Relaxed structures: Pm-3m ScPt3(100) on Fm-3m RbF(100)

1 cell of ScPt3(100) on 1 of RbF(100), with [001] along [011]; the film is strained by −0.5% and −0.5% in the plane and +0.8% along its normal. The learned potential PET-MAD placed the film on the substrate, for up to three pairs of terminations. DFT then relaxed up to 6 Å on each side of the interface, with the rest of the substrate held and the rest of the film rigid, and the same atoms of each slab alone.

The interface (7 F, 9 Pt, 7 Rb and 3 Sc atoms), relaxed in r2SCAN+rVV10:
26
Lattice="3.9514 0 0 0 3.9514 0 0 0 43.2" pbc="T T F"
Rb 0 0.001 6.776
F 1.975 1.975 6.829
F 0.001 0.005 9.55
Rb 1.985 1.984 9.581
Rb 0 0 12.376
F 1.976 1.976 12.376
F 0 0 15.17
Rb 1.976 1.976 15.17
Rb 0 0 17.964
F 1.976 1.976 17.964
F 0.005 0.022 20.736
Rb 1.982 1.999 20.802
Rb 0.032 0.063 23.612
F 2.007 2.04 24.08
Sc 2.009 2.044 26.256
Pt 0.033 0.069 26.639
Pt 2.01 0.07 28.491
Pt 0.034 2.045 28.491
Pt 0.034 0.07 30.47
Sc 2.01 2.046 30.483
Pt 2.01 0.071 32.461
Pt 0.034 2.046 32.46
Pt 0.033 0.071 34.434
Sc 2.012 2.047 34.495
Pt 2.009 0.07 36.364
Pt 0.033 2.046 36.364

The strained slab of Pm-3m ScPt3(100) alone (9 Pt and 3 Sc atoms), relaxed in r2SCAN+rVV10:
12
Lattice="3.9514 0 0 0 3.9514 0 0 0 23.04" pbc="T T F"
Sc 2.011 2.056 6.629
Pt 0.035 0.08 6.669
Pt 2.011 0.08 8.603
Pt 0.035 2.056 8.603
Pt 0.035 0.08 10.58
Sc 2.011 2.056 10.603
Pt 2.011 0.08 12.577
Pt 0.035 2.056 12.576
Pt 0.034 0.081 14.55
Sc 2.013 2.056 14.611
Pt 2.01 0.08 16.479
Pt 0.033 2.055 16.479

The interface (7 F, 9 Pt, 7 Rb and 3 Sc atoms), relaxed in r2SCAN+rVV10:
26
Lattice="3.9514 0 0 0 3.9514 0 0 0 43.2" pbc="T T F"
Rb 0 0.001 6.732
F 1.975 1.975 6.785
F 0.001 0.005 9.507
Rb 1.985 1.984 9.537
Rb 0 0 12.332
F 1.976 1.976 12.332
F 0 0 15.126
Rb 1.976 1.976 15.126
Rb 0 0 17.92
F 1.976 1.976 17.92
Rb 1.992 1.967 20.732
F 0.018 3.944 20.701
Rb 0.042 0.02 23.457
F 2.019 1.996 23.543
Pt 2.015 2.001 26.514
Pt 0.04 0.025 26.595
Sc 0.04 2.001 28.404
Pt 2.015 0.025 28.471
Pt 0.04 0.025 30.439
Pt 2.015 2.001 30.447
Pt 2.016 0.026 32.428
Sc 0.039 2 32.43
Pt 0.041 0.025 34.435
Pt 2.016 2.002 34.435
Pt 2.015 0.023 36.394
Sc 0.04 2.001 36.478

The strained slab of Pm-3m ScPt3(100) alone (9 Pt and 3 Sc atoms), relaxed in r2SCAN+rVV10:
12
Lattice="3.9514 0 0 0 3.9514 0 0 0 23.04" pbc="T T F"
Pt 0.041 0.023 6.568
Pt 2.016 1.999 6.568
Sc 0.04 2 8.407
Pt 2.016 0.024 8.472
Pt 0.041 0.024 10.447
Pt 2.016 2 10.447
Pt 2.017 0.025 12.431
Sc 0.04 1.999 12.433
Pt 0.042 0.024 14.438
Pt 2.017 2.001 14.438
Pt 2.016 0.022 16.397
Sc 0.041 1.999 16.481
